Relaxed structures from a DFT study of these cases:
- MoO2Cl2 adsorbed on a full inhibitor layer of methanethiol (bound by MeSH → CH3S* + ½ H2; 7.8 per nm²) on bare Mo(110)
- the reaction MoO2Cl2 → MoOCl2* + O* at a full inhibitor layer of methanethiol (bound by MeSH → CH3S* + ½ H2; 7.8 per nm²) on bare Mo(110)
- the reaction MoO2Cl2 → MoO2Cl* + Cl* at a full inhibitor layer of methanethiol (bound by MeSH → CH3S* + ½ H2; 7.8 per nm²) on bare Mo(110)
- the reaction [CH3S]* + MoO2Cl2 → Cl* + [CH3S]MoO2Cl at a full inhibitor layer of methanethiol (bound by MeSH → CH3S* + ½ H2; 7.8 per nm²) on bare Mo(110)
- MoO2Cl2 adsorbed on a full inhibitor layer of methanethiol (bound by MeSH → CH3S* + ½ H2; 7.8 per nm²), less one molecule per cell, on bare Mo(110)
- the reaction MoO2Cl2 → MoOCl2* + O* at a full inhibitor layer of methanethiol (bound by MeSH → CH3S* + ½ H2; 7.8 per nm²), less one molecule per cell, on bare Mo(110)
- the reaction MoO2Cl2 → MoO2Cl* + Cl* at a full inhibitor layer of methanethiol (bound by MeSH → CH3S* + ½ H2; 7.8 per nm²), less one molecule per cell, on bare Mo(110)
- the reaction [CH3S]* + MoO2Cl2 → Cl* + [CH3S]MoO2Cl at a full inhibitor layer of methanethiol (bound by MeSH → CH3S* + ½ H2; 7.8 per nm²), less one molecule per cell, on bare Mo(110)

They can include metastable forms and reference structures, such as a clean host or a free molecule. Learned potentials proposed many of the starting structures, and made any amorphous part.

A slab (C10ClH30Mo88S10), relaxed in r2SCAN+rVV10 with the first 44 atoms held:
139
Lattice="12.9631 0 0 -6.1003 11.8623 0 0 0 27.5" pbc="T T F"
Mo 6.482 0 6
Mo 9.15 0.539 6
Mo 11.819 1.078 6
Mo 1.525 1.618 6
Mo 4.194 2.157 6
Mo 6.863 2.696 6
Mo 9.532 3.235 6
Mo -0.762 3.774 6
Mo 1.906 4.314 6
Mo 4.575 4.853 6
Mo 7.244 5.392 6
Mo -3.05 5.931 6
Mo -0.381 6.47 6
Mo 2.288 7.01 6
Mo 4.957 7.549 6
Mo 7.625 8.088 6
Mo -2.669 8.627 6
Mo 0 9.166 6
Mo 2.669 9.706 6
Mo 5.338 10.245 6
Mo -4.957 10.784 6
Mo -2.288 11.323 6
Mo 0 0 8.223
Mo 2.669 0.539 8.223
Mo 5.338 1.078 8.223
Mo 8.007 1.618 8.223
Mo 10.676 2.157 8.223
Mo 0.381 2.696 8.223
Mo 3.05 3.235 8.223
Mo 5.719 3.774 8.223
Mo 8.388 4.314 8.223
Mo -1.906 4.853 8.223
Mo 0.763 5.392 8.223
Mo 3.431 5.931 8.223
Mo 6.1 6.47 8.223
Mo 8.769 7.01 8.223
Mo -1.525 7.549 8.223
Mo 1.144 8.088 8.223
Mo 3.813 8.627 8.223
Mo 6.482 9.166 8.223
Mo -3.813 9.706 8.223
Mo -1.144 10.245 8.223
Mo 1.525 10.784 8.223
Mo 4.194 11.323 8.223
Mo 11.826 1.073 10.41
Mo 1.522 1.633 10.433
Mo 4.175 2.159 10.438
Mo 6.873 2.638 10.441
Mo 9.521 3.22 10.428
Mo 4.593 4.841 10.403
Mo 7.253 5.436 10.438
Mo 2.293 7.008 10.414
Mo -0.006 9.191 10.412
Mo 5.335 10.247 10.442
Mo -4.965 10.778 10.434
Mo -2.295 11.364 10.403
Mo 6.504 0.009 10.495
Mo 9.156 0.544 10.515
Mo -0.788 3.749 10.465
Mo 1.92 4.339 10.462
Mo -3.023 5.941 10.465
Mo -0.379 6.487 10.483
Mo 4.96 7.536 10.493
Mo 7.607 8.089 10.492
Mo -2.678 8.602 10.466
Mo 2.658 9.696 10.506
Mo 2.688 0.533 12.544
Mo 5.752 3.739 12.494
Mo 8.351 4.294 12.501
Mo -1.22 10.273 12.509
Mo 0.423 2.696 12.597
Mo 3.052 3.214 12.641
Mo -1.914 4.861 12.624
Mo 0.67 5.264 12.602
Mo 3.871 8.641 12.623
Mo -3.773 9.79 12.569
Mo 4.254 11.329 12.617
Mo 6.859 11.835 12.564
Mo 3.383 5.961 12.725
Mo 6.06 6.377 12.706
Mo -1.483 7.639 12.717
Mo 1.187 7.988 12.666
Mo 6.53 9.177 12.726
Mo 1.581 10.677 12.73
Mo 5.363 1.078 12.791
Mo 8.009 1.625 12.792
Mo 10.752 2.102 12.768
Mo 8.816 6.995 12.808
S 9.261 3.132 14.34
S 4.846 4.938 14.322
S -0.064 9.277 14.302
S 1.733 6.411 14.379
S 7.124 7.567 14.416
S 3.559 1.662 14.482
S -2.511 6.419 14.512
S 3.333 10.134 14.519
S -0.586 1.787 14.626
Cl -5.162 10.555 14.61
S 6.81 0.764 14.749
H -0.57 4.076 15.517
H 6.628 3.025 15.624
C -0.193 3.116 15.874
H 0.893 3.165 15.948
H 5.115 11.043 15.913
H 1.853 0.905 16.033
C 4.044 10.897 16.049
C 2.941 0.934 16.068
C 6.515 2.031 16.056
H -2.726 8.216 16.127
C 0.137 9.539 16.112
H -2.763 11.784 16.146
C 9.522 3.29 16.152
C 4.702 5.038 16.151
C 1.661 6.501 16.204
C -2.559 7.142 16.214
C 6.931 7.562 16.23
H 3.547 11.858 16.18
H 10.306 4.03 16.293
H 1.203 9.508 16.333
H -0.261 10.529 16.326
H 5.5 1.904 16.429
H 4.356 6.032 16.424
H 5.891 7.799 16.447
H 3.985 4.275 16.454
H 0.633 6.727 16.476
H 2.331 7.29 16.548
H 9.823 2.325 16.558
H 8.593 3.635 16.6
H 5.675 4.829 16.592
H 1.951 5.534 16.611
H 7.199 6.582 16.625
H 7.583 8.335 16.634
H -1.612 6.931 16.711
H -0.408 8.769 16.652
H -0.629 2.838 16.836
H -3.371 6.669 16.765
H 3.287 1.553 16.898
H 7.228 1.866 16.863
H 3.84 10.243 16.898
